Relaxed crystal structures

DyCuF6 (I4/m), relaxed in r2SCAN:
{"group": "I4/m", "cell": {"a": 5.586, "c": 8.08}, "sites": [["Dy", "2a", 0, 0, 0], ["Cu", "2b", 0, 0, 0.5], ["F", "4e", 0, 0, 0.2678], ["F", "8h", 0.2124, 0.3256, 0]]}

CuSnF7 (I4mm), relaxed in r2SCAN:
{"group": "I4mm", "cell": {"a": 3.926, "c": 14.901}, "sites": [["Cu", "2a", 0, 0, 0], ["Sn", "2a", 0, 0, 0.2637], ["F", "2a", 0, 0, 0.8785], ["F", "2a", 0, 0, 0.1325], ["F", "2a", 0, 0, 0.388], ["F", "4b", 0, 0.5, 0.0112], ["F", "4b", 0, 0.5, 0.2435]]}

CuTaF8 (C2/m), relaxed in r2SCAN:
{"group": "C2/m", "cell": {"a": 5.735, "b": 8.049, "c": 5.706, "beta": 92.9}, "sites": [["Cu", "2a", 0, 0, 0], ["Ta", "2d", 0, 0.5, 0.5], ["F", "4g", 0, 0.2162, 0], ["F", "4h", 0, 0.2666, 0.5], ["F", "4i", 0.255, 0, 0.2529], ["F", "4i", 0.272, 0, 0.7325]]}

CuTaF8 (C2/m), no spin, relaxed in r2SCAN:
{"group": "C2/m", "cell": {"a": 5.682, "b": 7.991, "c": 5.626, "beta": 93.9}, "sites": [["Cu", "2a", 0, 0, 0], ["Ta", "2d", 0, 0.5, 0.5], ["F", "4g", 0, 0.2144, 0], ["F", "4h", 0, 0.2658, 0.5], ["F", "4i", 0.2443, 0, 0.2496], ["F", "4i", 0.2758, 0, 0.7373]]}

CsCuF4 (P4/mbm), relaxed in r2SCAN:
{"group": "P4/mbm", "cell": {"a": 5.409, "c": 6.423}, "sites": [["Cu", "2a", 0, 0, 0], ["Cs", "2c", 0, 0.5, 0.5], ["F", "4e", 0, 0, 0.2852], ["F", "4g", 0.2222, 0.7222, 0]]}

KCu2F7 (I4/mmm), relaxed in r2SCAN:
{"group": "I4/mmm", "cell": {"a": 3.843, "c": 15.555}, "sites": [["K", "2b", 0, 0, 0.5], ["Cu", "4e", 0, 0, 0.1332], ["F", "2a", 0, 0, 0], ["F", "8g", 0, 0.5, 0.12], ["F", "4e", 0, 0, 0.2469]]}

K2Cu3F11 (Immm), relaxed in r2SCAN:
{"group": "Immm", "cell": {"a": 3.83, "b": 5.719, "c": 19.556}, "sites": [["K", "4i", 0, 0, 0.1725], ["Cu", "2b", 0, 0.5, 0.5], ["Cu", "4i", 0, 0, 0.3704], ["F", "2a", 0, 0, 0], ["F", "4j", 0.5, 0, 0.3734], ["F", "8l", 0, 0.2187, 0.3028], ["F", "8l", 0, 0.2631, 0.4325]]}

KCuF4 (Cmcm), relaxed in r2SCAN:
{"group": "Cmcm", "cell": {"a": 3.83, "b": 12.046, "c": 7.469}, "sites": [["Cu", "4a", 0, 0, 0], ["K", "4c", 0, 0.2742, 0.25], ["F", "4b", 0, 0.5, 0], ["F", "4c", 0, 0.0336, 0.25], ["F", "8f", 0, 0.15, 0.9566]]}
